Relaxed structures from a DFT study of Al at the coincidence interface of Cu(001) with TiN(001)

They can include metastable forms and reference structures, such as a clean host or a free molecule. Learned potentials proposed many of the starting structures, and made any amorphous part.

A slab (AlCu105N36Ti36), relaxed in r2SCAN with the first 31 atoms held:
178
Lattice="-7.5849 5.0566 0 -5.0566 -7.5849 0 0 0 35.75" pbc="T T F"
Ti -5.434 -5.484 12.796
N -3.381 -5.057 12.801
Ti -8.009 -3.838 12.8
Ti -3.754 -2.96 12.795
Ti -10.541 -2.147 12.797
Ti -6.322 -1.265 12.835
Ti -2.104 -0.383 12.797
N -0.001 -0.001 12.756
Ti -8.89 0.43 12.795
Ti -4.635 1.309 12.8
N -2.529 1.681 12.799
N -9.263 2.527 12.801
Ti -7.211 2.954 12.796
N -5.06 3.374 12.799
N -5.921 -3.395 12.881
N -8.451 -1.667 12.879
N -4.193 -0.863 12.879
N -6.724 0.865 12.881
Cu -6.232 -3.709 14.977
Cu -8.767 -1.352 14.977
Cu -3.877 -1.178 14.977
Cu -6.413 1.179 14.977
Cu -6.346 -6.317 15.24
Cu -1.272 -1.289 15.243
Cu -11.373 -1.241 15.243
Cu -6.299 3.787 15.24
Cu -8.835 -3.83 15.317
Cu -3.756 -3.778 15.316
Cu -8.888 1.248 15.316
Cu -3.809 1.3 15.317
Cu -6.322 -1.265 15.42
Al -7.162 2.943 4.643
N -5.481 -5.478 6.499
N -8.007 -3.791 6.501
N -3.798 -2.95 6.502
N -10.521 -2.082 6.523
N -6.323 -1.266 6.512
N -2.132 -0.405 6.523
N -8.866 0.399 6.525
N -4.613 1.248 6.526
N -7.165 2.948 6.537
Ti -5.073 -7.518 6.583
Ti -10.046 -4.204 6.593
Ti -1.758 -2.541 6.593
Ti -6.734 0.775 6.604
Ti -5.9 -3.366 6.662
Ti -8.434 -1.68 6.664
Ti -4.214 -0.83 6.665
Ti -10.943 -0.008 6.652
Ti -2.539 1.677 6.653
Ti -7.167 2.951 8.549
N -3.371 -5.058 8.608
N -5.9 -3.368 8.628
N -1.69 -2.529 8.591
N -8.427 -1.686 8.631
N -4.219 -0.841 8.632
N -0.003 0.003 8.581
N -6.745 0.84 8.613
N -2.53 1.686 8.61
N -5.057 3.369 8.592
Ti -5.478 -5.475 8.661
Ti -8.006 -3.791 8.666
Ti -3.797 -2.946 8.667
Ti -10.543 -2.125 8.658
Ti -6.323 -1.264 8.682
Ti -2.097 -0.431 8.658
Ti -8.839 0.435 8.664
Ti -4.656 1.273 8.663
Ti -5.903 -3.37 10.728
Ti -1.688 -2.526 10.716
Ti -8.429 -1.684 10.732
Ti -4.217 -0.841 10.731
Ti -10.954 -0.006 10.707
Ti -6.743 0.845 10.743
Ti -2.53 1.683 10.708
Ti -5.064 3.369 10.718
Ti -7.587 5.052 10.717
N -5.476 -5.481 10.763
N -8.009 -3.792 10.775
N -3.794 -2.949 10.773
N -10.536 -2.112 10.763
N -6.324 -1.261 10.803
N -2.109 -0.42 10.764
N -8.847 0.421 10.772
N -4.641 1.263 10.774
N -7.169 2.947 10.751
Cu -7.554 -5.035 16.999
Cu -5.082 -5.043 16.962
Cu -7.584 -2.554 16.998
Cu -10.1 -2.506 16.962
Cu -5.034 -2.526 16.999
Cu -2.552 -2.497 17.001
Cu -10.094 -0.032 17.002
Cu -7.612 -0.004 16.999
Cu -5.062 0.024 17.002
Cu -2.545 -0.024 16.963
Cu -0.002 -0.002 16.988
Cu -7.563 2.513 16.96
Cu -5.091 2.505 17.001
Cu -6.325 -6.327 18.771
Cu -8.862 -3.797 18.777
Cu -6.313 -3.789 18.788
Cu -3.791 -3.805 18.777
Cu -11.385 -1.262 18.769
Cu -8.847 -1.276 18.788
Cu -6.324 -1.266 18.784
Cu -3.798 -1.255 18.791
Cu -1.26 -1.269 18.772
Cu -8.855 1.277 18.778
Cu -6.335 1.259 18.79
Cu -3.782 1.268 18.779
Cu -6.32 3.798 18.771
Cu -7.583 -5.054 20.573
Cu -5.06 -5.064 20.57
Cu -10.123 -2.525 20.569
Cu -7.59 -2.535 20.577
Cu -5.053 -2.533 20.574
Cu -2.534 -2.53 20.574
Cu -10.114 -0.004 20.57
Cu -7.597 -0.001 20.574
Cu -5.059 0.005 20.571
Cu -2.522 -0.003 20.571
Cu -0.001 0.001 20.569
Cu -7.585 2.534 20.573
Cu -5.061 2.527 20.571
Cu -6.325 -1.265 22.346
Cu -6.321 -6.322 22.365
Cu -8.857 -3.792 22.356
Cu -6.32 -3.795 22.36
Cu -3.794 -3.8 22.362
Cu -11.381 -1.264 22.365
Cu -8.855 -1.268 22.366
Cu -3.796 -1.264 22.356
Cu -1.264 -1.265 22.358
Cu -8.855 1.265 22.356
Cu -6.326 1.264 22.356
Cu -3.791 1.264 22.352
Cu -6.323 3.796 22.365
Cu -7.593 -5.054 24.147
Cu -7.583 -2.531 24.147
Cu -5.06 -2.525 24.144
Cu -2.531 -2.526 24.147
Cu -7.586 -0.002 24.144
Cu -5.061 -0.001 24.143
Cu -2.534 -0.001 24.145
Cu -7.59 2.524 24.148
Cu -5.06 2.523 24.145
Cu -5.062 -5.056 24.157
Cu -10.115 -2.531 24.157
Cu -10.113 0.001 24.156
Cu -0.005 -0.002 24.157
Cu -6.327 -6.32 25.944
Cu -8.858 -3.789 25.948
Cu -6.319 -3.796 25.948
Cu -3.795 -3.792 25.945
Cu -11.381 -1.264 25.941
Cu -8.85 -1.267 25.945
Cu -6.322 -1.266 25.941
Cu -3.796 -1.262 25.941
Cu -1.264 -1.262 25.947
Cu -8.857 1.259 25.948
Cu -6.326 1.26 25.941
Cu -3.797 1.264 25.94
Cu -6.324 3.79 25.945
Cu -7.602 -5.055 27.678
Cu -5.088 -5.032 27.709
Cu -10.091 -2.554 27.709
Cu -7.574 -2.532 27.679
Cu -5.055 -2.518 27.678
Cu -2.53 -2.515 27.678
Cu -10.093 0.025 27.709
Cu -7.578 -0.006 27.679
Cu -5.06 0 27.676
Cu -2.542 0.003 27.679
Cu -0.028 -0.028 27.707
Cu -7.591 2.514 27.68
Cu -5.066 2.516 27.676
Cu -11.385 -1.265 29.244

A slab (AlCu104N36Ti36), relaxed in r2SCAN with the first 31 atoms held:
177
Lattice="-7.5849 5.0566 0 -5.0566 -7.5849 0 0 0 35.75" pbc="T T F"
Ti -5.434 -5.484 12.796
N -3.381 -5.057 12.801
Ti -8.009 -3.838 12.8
Ti -3.754 -2.96 12.795
Ti -10.541 -2.147 12.797
Ti -6.322 -1.265 12.835
Ti -2.104 -0.383 12.797
N -0.001 -0.001 12.756
Ti -8.89 0.43 12.795
Ti -4.635 1.309 12.8
N -2.529 1.681 12.799
N -9.263 2.527 12.801
Ti -7.211 2.954 12.796
N -5.06 3.374 12.799
N -5.921 -3.395 12.881
N -8.451 -1.667 12.879
N -4.193 -0.863 12.879
N -6.724 0.865 12.881
Cu -6.232 -3.709 14.977
Cu -8.767 -1.352 14.977
Cu -3.877 -1.178 14.977
Cu -6.413 1.179 14.977
Cu -6.346 -6.317 15.24
Cu -1.272 -1.289 15.243
Cu -11.373 -1.241 15.243
Cu -6.299 3.787 15.24
Cu -8.835 -3.83 15.317
Cu -3.756 -3.778 15.316
Cu -8.888 1.248 15.316
Cu -3.809 1.3 15.317
Cu -6.322 -1.265 15.42
N -5.481 -5.478 6.498
N -8.008 -3.79 6.5
N -3.795 -2.949 6.5
N -10.538 -2.105 6.498
N -6.323 -1.263 6.511
N -2.108 -0.421 6.498
N -8.849 0.423 6.499
N -4.637 1.264 6.5
N -7.164 2.952 6.498
Ti -7.588 -5.895 6.649
Ti -3.369 -5.055 6.648
Ti -1.69 -2.528 6.649
Ti -0.002 0.001 6.641
Ti -5.057 3.369 6.649
Ti -5.899 -3.366 6.662
Ti -8.425 -1.687 6.662
Ti -4.22 -0.839 6.661
Ti -6.746 0.839 6.662
N -7.586 -5.897 8.606
N -3.371 -5.056 8.605
N -5.9 -3.367 8.629
N -1.689 -2.527 8.606
N -8.426 -1.686 8.629
N -4.219 -0.841 8.629
N -0.002 0.001 8.594
N -6.746 0.841 8.629
N -5.059 3.37 8.606
Ti -5.478 -5.472 8.656
Ti -8.005 -3.789 8.661
Ti -3.796 -2.946 8.66
Ti -10.533 -2.108 8.656
Ti -6.323 -1.264 8.675
Ti -2.113 -0.42 8.656
Ti -8.85 0.419 8.66
Ti -4.641 1.264 8.661
Ti -7.167 2.947 8.656
Ti -7.585 -5.898 10.707
Ti -3.372 -5.059 10.706
Ti -5.903 -3.37 10.73
Ti -1.688 -2.524 10.706
Ti -8.428 -1.684 10.732
Ti -4.218 -0.843 10.731
Ti -0.001 0.001 10.709
Ti -6.741 0.842 10.73
Ti -5.06 3.371 10.707
N -5.476 -5.476 10.764
N -8.006 -3.79 10.775
N -3.796 -2.948 10.774
N -10.535 -2.109 10.765
N -6.323 -1.264 10.804
N -2.111 -0.418 10.765
N -8.848 0.42 10.774
N -4.639 1.263 10.776
N -7.168 2.949 10.764
Cu -7.553 -5.035 17
Cu -5.081 -5.043 16.962
Cu -7.584 -2.554 16.998
Cu -10.1 -2.506 16.962
Cu -5.034 -2.526 16.999
Cu -2.551 -2.496 17.001
Cu -10.094 -0.031 17.002
Cu -7.611 -0.003 16.998
Cu -5.061 0.024 17.001
Cu -2.545 -0.023 16.963
Cu -0.002 0 16.988
Cu -7.563 2.513 16.961
Cu -5.09 2.506 17.001
Cu -6.324 -6.326 18.773
Cu -8.861 -3.796 18.778
Cu -6.312 -3.789 18.789
Cu -3.791 -3.805 18.776
Cu -11.385 -1.261 18.769
Cu -8.847 -1.275 18.787
Cu -6.322 -1.265 18.783
Cu -3.797 -1.254 18.79
Cu -1.259 -1.267 18.772
Cu -8.854 1.277 18.777
Cu -6.333 1.261 18.789
Cu -3.78 1.269 18.779
Cu -6.319 3.799 18.77
Cu -5.056 -7.583 20.571
Cu -7.583 -5.053 20.575
Cu -5.058 -5.063 20.572
Cu -10.122 -2.524 20.57
Cu -7.588 -2.533 20.575
Cu -5.051 -2.531 20.573
Cu -2.533 -2.528 20.571
Cu -10.113 -0.004 20.57
Cu -7.595 0 20.571
Cu -5.058 0.007 20.57
Cu -2.522 -0.002 20.572
Cu -7.584 2.536 20.572
Cu -5.059 2.528 20.57
Cu -6.322 -1.261 22.344
Cu -6.32 -6.321 22.367
Cu -8.854 -3.791 22.355
Cu -6.319 -3.79 22.36
Cu -3.791 -3.796 22.36
Cu -11.377 -1.263 22.368
Cu -8.85 -1.267 22.363
Cu -3.794 -1.261 22.356
Cu -1.264 -1.265 22.359
Cu -8.853 1.266 22.352
Cu -6.326 1.267 22.355
Cu -3.791 1.266 22.355
Cu -6.32 3.795 22.363
Cu -7.577 -2.526 24.148
Cu -5.056 -2.518 24.145
Cu -2.531 -2.529 24.149
Cu -7.584 -0.001 24.141
Cu -5.064 0.005 24.143
Cu -7.593 2.522 24.149
Cu -5.064 2.528 24.146
Cu -7.597 -5.046 24.156
Cu -5.054 -5.046 24.159
Cu -10.106 -2.531 24.155
Cu -10.105 0 24.153
Cu -2.536 -0.005 24.153
Cu -7.582 5.048 24.16
Cu -11.354 -1.264 25.942
Cu -8.836 -1.269 25.95
Cu -6.316 -1.251 25.945
Cu -6.338 1.266 25.945
Al -6.325 -6.317 25.971
Cu -8.858 -3.782 25.958
Cu -6.313 -3.774 25.963
Cu -3.791 -3.791 25.955
Cu -3.797 -1.261 25.95
Cu -1.262 -1.28 25.962
Cu -8.86 1.248 25.952
Cu -3.818 1.269 25.952
Cu -6.32 3.79 25.954
Cu -7.616 -5.043 27.706
Cu -5.077 -5.016 27.74
Cu -10.076 -2.553 27.723
Cu -7.565 -2.52 27.693
Cu -5.049 -2.499 27.694
Cu -2.531 -2.528 27.693
Cu -10.082 0.019 27.721
Cu -7.578 -0.005 27.691
Cu -5.07 0.013 27.689
Cu -2.552 -0.008 27.707
Cu -7.598 2.503 27.694
Cu -5.08 2.523 27.691
Cu -7.601 5.016 27.735
Cu -11.368 -1.266 29.264

A slab (AlCu105N36Ti36), relaxed in r2SCAN with the first 31 atoms held:
178
Lattice="-7.5849 5.0566 0 -5.0566 -7.5849 0 0 0 35.75" pbc="T T F"
Ti -5.434 -5.484 12.796
N -3.381 -5.057 12.801
Ti -8.009 -3.838 12.8
Ti -3.754 -2.96 12.795
Ti -10.541 -2.147 12.797
Ti -6.322 -1.265 12.835
Ti -2.104 -0.383 12.797
N -0.001 -0.001 12.756
Ti -8.89 0.43 12.795
Ti -4.635 1.309 12.8
N -2.529 1.681 12.799
N -9.263 2.527 12.801
Ti -7.211 2.954 12.796
N -5.06 3.374 12.799
N -5.921 -3.395 12.881
N -8.451 -1.667 12.879
N -4.193 -0.863 12.879
N -6.724 0.865 12.881
Cu -6.232 -3.709 14.977
Cu -8.767 -1.352 14.977
Cu -3.877 -1.178 14.977
Cu -6.413 1.179 14.977
Cu -6.346 -6.317 15.24
Cu -1.272 -1.289 15.243
Cu -11.373 -1.241 15.243
Cu -6.299 3.787 15.24
Cu -8.835 -3.83 15.317
Cu -3.756 -3.778 15.316
Cu -8.888 1.248 15.316
Cu -3.809 1.3 15.317
Cu -6.322 -1.265 15.42
N -5.481 -5.481 6.497
N -8.009 -3.793 6.5
N -3.796 -2.952 6.499
N -10.537 -2.108 6.498
N -6.323 -1.266 6.511
N -2.108 -0.424 6.498
N -8.849 0.419 6.499
N -4.637 1.26 6.5
N -7.165 2.948 6.498
Ti -1.691 -2.531 6.649
Ti -10.954 -0.001 6.649
Ti -0.002 -0.002 6.641
Ti -2.531 1.687 6.649
Ti -5.058 3.365 6.649
Ti -5.899 -3.369 6.661
Ti -8.424 -1.69 6.662
Ti -4.221 -0.843 6.661
Ti -6.746 0.836 6.661
N -5.9 -3.37 8.628
N -1.689 -2.53 8.605
N -8.426 -1.689 8.629
N -4.219 -0.843 8.629
N -10.956 -0.003 8.605
N -0.002 -0.002 8.594
N -6.745 0.838 8.628
N -2.53 1.685 8.606
N -5.059 3.368 8.606
Ti -5.478 -5.475 8.656
Ti -8.005 -3.793 8.66
Ti -3.796 -2.948 8.66
Ti -10.532 -2.111 8.656
Ti -6.323 -1.266 8.675
Ti -2.113 -0.422 8.656
Ti -8.849 0.416 8.66
Ti -4.64 1.261 8.66
Ti -7.167 2.943 8.655
Ti -5.904 -3.372 10.73
Ti -1.689 -2.527 10.706
Ti -8.428 -1.686 10.731
Ti -4.217 -0.845 10.731
Ti -10.957 -0.005 10.707
Ti -0.001 -0.002 10.709
Ti -6.741 0.841 10.73
Ti -2.529 1.685 10.708
Ti -5.06 3.369 10.708
N -5.477 -5.479 10.764
N -8.006 -3.792 10.776
N -3.797 -2.95 10.773
N -10.535 -2.111 10.765
N -6.323 -1.265 10.804
N -2.111 -0.42 10.766
N -8.849 0.419 10.774
N -4.639 1.261 10.776
N -7.169 2.947 10.764
Cu -7.555 -5.035 17
Cu -5.082 -5.043 16.96
Cu -7.585 -2.552 17.001
Cu -10.1 -2.505 16.961
Cu -5.034 -2.527 16.996
Cu -2.552 -2.497 17.001
Cu -10.095 -0.032 17.001
Cu -7.612 -0.004 16.999
Cu -5.062 0.024 17
Cu -2.545 -0.023 16.964
Cu -0.004 0 16.99
Cu -7.564 2.513 16.962
Cu -5.092 2.506 17.001
Cu -6.327 -6.325 18.773
Cu -8.863 -3.796 18.776
Cu -6.312 -3.79 18.786
Cu -3.792 -3.804 18.777
Cu -11.386 -1.26 18.769
Cu -8.85 -1.273 18.789
Cu -6.322 -1.265 18.784
Cu -3.802 -1.256 18.788
Cu -1.262 -1.268 18.773
Cu -8.856 1.277 18.777
Cu -6.335 1.259 18.788
Cu -3.785 1.268 18.777
Cu -6.32 3.799 18.77
Cu -7.587 -5.052 20.572
Cu -5.06 -5.061 20.572
Cu -10.124 -2.524 20.568
Cu -7.588 -2.535 20.569
Cu -5.053 -2.532 20.575
Cu -2.536 -2.528 20.573
Cu -10.115 0 20.573
Cu -7.597 0.001 20.573
Cu -5.059 0.006 20.573
Cu -2.528 -0.005 20.567
Cu -0.003 0.002 20.567
Cu -7.586 2.535 20.569
Cu -5.063 2.527 20.569
Cu -6.326 -1.264 22.347
Cu -6.325 -6.323 22.355
Cu -8.86 -3.788 22.354
Cu -6.321 -3.793 22.357
Cu -3.796 -3.798 22.37
Cu -11.382 -1.261 22.362
Cu -8.854 -1.268 22.358
Cu -3.797 -1.266 22.357
Cu -1.265 -1.263 22.359
Cu -8.856 1.27 22.354
Cu -6.328 1.266 22.355
Cu -3.792 1.266 22.352
Cu -6.326 3.798 22.358
Cu -7.593 -5.051 24.142
Cu -7.585 -2.53 24.141
Cu -7.59 0.003 24.14
Cu -5.06 0.001 24.138
Cu -2.536 -0.002 24.138
Cu -7.591 2.529 24.147
Cu -5.065 2.529 24.139
Cu -5.059 -7.58 24.154
Cu -5.065 -5.058 24.154
Cu -10.124 -2.524 24.158
Cu -5.06 -2.527 24.152
Cu -2.535 -2.529 24.154
Cu -10.112 -0.002 24.155
Cu -6.338 -6.324 25.932
Cu -8.867 -3.786 25.935
Cu -6.327 -3.787 25.947
Cu -8.839 -1.271 25.936
Cu -6.316 -1.262 25.933
Cu -3.793 -1.263 25.941
Cu -1.27 -1.261 25.94
Cu -8.855 1.266 25.948
Cu -6.325 1.263 25.931
Cu -3.801 1.27 25.929
Cu -6.334 3.794 25.943
Cu -3.799 -3.803 25.959
Cu -11.383 -1.249 25.963
Cu -5.196 -5.069 27.727
Cu -7.653 -5.047 27.676
Cu -10.105 -2.562 27.708
Cu -7.593 -2.525 27.68
Cu -5.087 -2.48 27.723
Cu -2.513 -2.477 27.726
Cu -9.988 -0.008 27.727
Cu -7.527 -0.004 27.68
Cu -5.036 0.017 27.675
Cu -2.529 0.023 27.681
Cu -7.594 2.515 27.687
Cu -5.089 2.522 27.674
Cu -7.608 5.018 27.709
Al -3.802 -3.81 29.298
Cu -11.387 -1.208 29.263

A slab (Cu105N36Ti36), relaxed in r2SCAN with the first 31 atoms held:
177
Lattice="-7.5849 5.0566 0 -5.0566 -7.5849 0 0 0 35.75" pbc="T T F"
Ti -5.434 -5.484 12.796
N -3.381 -5.057 12.801
Ti -8.009 -3.838 12.8
Ti -3.754 -2.96 12.795
Ti -10.541 -2.147 12.797
Ti -6.322 -1.265 12.835
Ti -2.104 -0.383 12.797
N -0.001 -0.001 12.756
Ti -8.89 0.43 12.795
Ti -4.635 1.309 12.8
N -2.529 1.681 12.799
N -9.263 2.527 12.801
Ti -7.211 2.954 12.796
N -5.06 3.374 12.799
N -5.921 -3.395 12.881
N -8.451 -1.667 12.879
N -4.193 -0.863 12.879
N -6.724 0.865 12.881
Cu -6.232 -3.709 14.977
Cu -8.767 -1.352 14.977
Cu -3.877 -1.178 14.977
Cu -6.413 1.179 14.977
Cu -6.346 -6.317 15.24
Cu -1.272 -1.289 15.243
Cu -11.373 -1.241 15.243
Cu -6.299 3.787 15.24
Cu -8.835 -3.83 15.317
Cu -3.756 -3.778 15.316
Cu -8.888 1.248 15.316
Cu -3.809 1.3 15.317
Cu -6.322 -1.265 15.42
N -5.481 -5.48 6.498
N -8.008 -3.792 6.499
N -3.796 -2.951 6.499
N -10.537 -2.107 6.498
N -6.323 -1.265 6.511
N -2.108 -0.423 6.498
N -8.849 0.42 6.499
N -4.637 1.261 6.5
N -7.164 2.949 6.498
Ti -1.691 -2.53 6.649
Ti -10.954 -0.001 6.649
Ti -0.002 -0.001 6.641
Ti -2.531 1.688 6.649
Ti -5.058 3.366 6.649
Ti -5.899 -3.368 6.662
Ti -8.425 -1.689 6.662
Ti -4.22 -0.842 6.662
Ti -6.746 0.837 6.662
N -5.9 -3.369 8.628
N -1.689 -2.529 8.605
N -8.426 -1.688 8.629
N -4.219 -0.843 8.629
N -10.956 -0.002 8.605
N -0.002 -0.001 8.594
N -6.745 0.838 8.629
N -2.529 1.686 8.606
N -5.059 3.368 8.606
Ti -5.478 -5.475 8.655
Ti -8.005 -3.792 8.66
Ti -3.796 -2.948 8.66
Ti -10.532 -2.11 8.656
Ti -6.322 -1.266 8.675
Ti -2.113 -0.421 8.656
Ti -8.849 0.417 8.66
Ti -4.64 1.261 8.66
Ti -7.167 2.944 8.656
Ti -5.904 -3.371 10.73
Ti -1.688 -2.526 10.706
Ti -8.428 -1.686 10.731
Ti -4.217 -0.844 10.731
Ti -10.957 -0.005 10.706
Ti -0.002 -0.001 10.709
Ti -6.742 0.841 10.73
Ti -2.529 1.685 10.707
Ti -5.06 3.369 10.707
N -5.477 -5.478 10.764
N -8.006 -3.791 10.775
N -3.797 -2.949 10.773
N -10.535 -2.111 10.765
N -6.323 -1.265 10.804
N -2.111 -0.42 10.765
N -8.849 0.419 10.773
N -4.639 1.261 10.776
N -7.169 2.948 10.764
Cu -7.553 -5.033 16.999
Cu -5.081 -5.04 16.962
Cu -7.583 -2.551 16.998
Cu -10.099 -2.504 16.962
Cu -5.032 -2.523 16.999
Cu -2.551 -2.495 17.001
Cu -10.093 -0.029 17.002
Cu -7.61 -0.001 16.999
Cu -5.061 0.026 17.001
Cu -2.544 -0.021 16.963
Cu -0.001 0.001 16.989
Cu -7.563 2.515 16.961
Cu -5.09 2.508 17.002
Cu -6.323 -6.322 18.771
Cu -8.86 -3.792 18.778
Cu -6.311 -3.784 18.788
Cu -3.789 -3.8 18.777
Cu -11.383 -1.257 18.768
Cu -8.845 -1.271 18.788
Cu -6.322 -1.261 18.784
Cu -3.796 -1.25 18.791
Cu -1.258 -1.264 18.772
Cu -8.853 1.282 18.778
Cu -6.333 1.264 18.791
Cu -3.78 1.273 18.779
Cu -6.318 3.803 18.771
Cu -5.055 -7.577 20.569
Cu -5.057 -5.057 20.57
Cu -7.58 -5.047 20.573
Cu -10.12 -2.517 20.569
Cu -7.587 -2.528 20.576
Cu -5.05 -2.526 20.574
Cu -2.531 -2.522 20.573
Cu -10.111 0.003 20.57
Cu -7.594 0.006 20.574
Cu -5.056 0.012 20.571
Cu -2.519 0.004 20.571
Cu -7.581 2.542 20.573
Cu -5.058 2.535 20.571
Cu -6.321 -1.256 22.346
Cu -6.317 -6.313 22.365
Cu -8.853 -3.783 22.355
Cu -6.316 -3.786 22.36
Cu -3.79 -3.791 22.362
Cu -11.378 -1.255 22.365
Cu -8.851 -1.259 22.366
Cu -3.792 -1.255 22.355
Cu -1.26 -1.255 22.358
Cu -8.851 1.274 22.355
Cu -6.321 1.274 22.356
Cu -3.787 1.273 22.352
Cu -6.319 3.805 22.364
Cu -7.588 -5.043 24.147
Cu -7.579 -2.521 24.146
Cu -5.055 -2.515 24.143
Cu -2.526 -2.515 24.146
Cu -7.582 0.009 24.143
Cu -5.056 0.01 24.142
Cu -2.529 0.01 24.145
Cu -7.585 2.534 24.148
Cu -5.055 2.534 24.144
Cu -5.057 -7.577 24.157
Cu -5.057 -5.045 24.157
Cu -10.11 -2.52 24.157
Cu -10.109 0.011 24.155
Cu -6.322 -6.308 25.943
Cu -8.853 -3.777 25.947
Cu -6.314 -3.785 25.947
Cu -3.79 -3.781 25.944
Cu -11.376 -1.252 25.94
Cu -8.845 -1.256 25.944
Cu -6.317 -1.254 25.94
Cu -3.791 -1.25 25.94
Cu -1.258 -1.25 25.947
Cu -8.852 1.271 25.947
Cu -6.321 1.272 25.94
Cu -3.792 1.276 25.939
Cu -6.319 3.802 25.944
Cu -7.597 -5.043 27.677
Cu -5.082 -5.02 27.707
Cu -10.086 -2.541 27.708
Cu -7.569 -2.52 27.677
Cu -5.049 -2.506 27.677
Cu -2.525 -2.503 27.677
Cu -10.088 0.038 27.707
Cu -7.573 0.007 27.677
Cu -5.055 0.012 27.675
Cu -2.537 0.015 27.678
Cu -0.023 -0.015 27.706
Cu -7.586 2.526 27.678
Cu -5.06 2.528 27.675
Cu -11.379 -1.253 29.242
